Tetragonal Mg4PbP2Sb2 from first principles

Mg4PbP2Sb2 was built from Mg4PbP2As2 (P4/mmm; itself a randomly generated crystal) by replacing As by Sb.

How was it computed?
Structure relaxed by r2SCAN in the program VASP. Relaxed separately: PBEsol (VASP) and the machine-learned potential MACE-MPA-0.

Computing times, on virtual CPUs of a shared server
Method | k-points | One run
r2SCAN (VASP) | 7×7×3 | not given
r2SCAN (GPAW) | 7×7×3 | 3.4 min on 4 CPUs
PBEsol (VASP) | 7×7×3 | not given
r2SCAN+D3(BJ) (VASP) | 7×7×3 | not given
MACE-MPA-0 | n/a | under 1 s on 1 CPU
One run is the wall time to compute the 9-atom cell from scratch, at fixed geometry with those k-points, plus any analysis of its bands, orbitals and charges, which differs between methods.

A machine-learned potential finds that this structure, once disturbed, distorts and gains at least 110 meV per atom. The density of states is a broadened average over interpolated bands, and can be 20% or more from the value at the Fermi level itself. The formation energy's elemental references include orthorhombic P.

Where are the atoms?
data_Mg4PbP2Sb2
_symmetry_space_group_name_H-M 'P4/mmm'
_symmetry_Int_Tables_number 123
_cell_length_a 4.546
_cell_length_b 4.546
_cell_length_c 11.675
_cell_angle_alpha 90
_cell_angle_beta 90
_cell_angle_gamma 90
loop_
_atom_site_label
_atom_site_fract_x
_atom_site_fract_y
_atom_site_fract_z
Mg1 0 0.5 0.159
P1 0.5 0.5 0.2492
Sb1 0 0 0
Sb2 0 0 0.5
Pb1 0.5 0.5 0.5

What does the calculation predict?
Method | Formation energy (eV/atom) | Volume per atom (Å³) | Density of states at E_F (states/eV per atom)
r2SCAN | −0.307 | 26.81 | 0.58
PBEsol | −0.190 | 26.39 | 0.60
MACE-MPA-0 | −0.240 | 27.36 | n/a

It has no band gap in r2SCAN, and the states at the Fermi level are mainly Sb p.

What is known of its stability?
At 0 K, MACE-MPA-0 finds it unstable, with imaginary vibration at the zone centre (down to 42i cm⁻¹).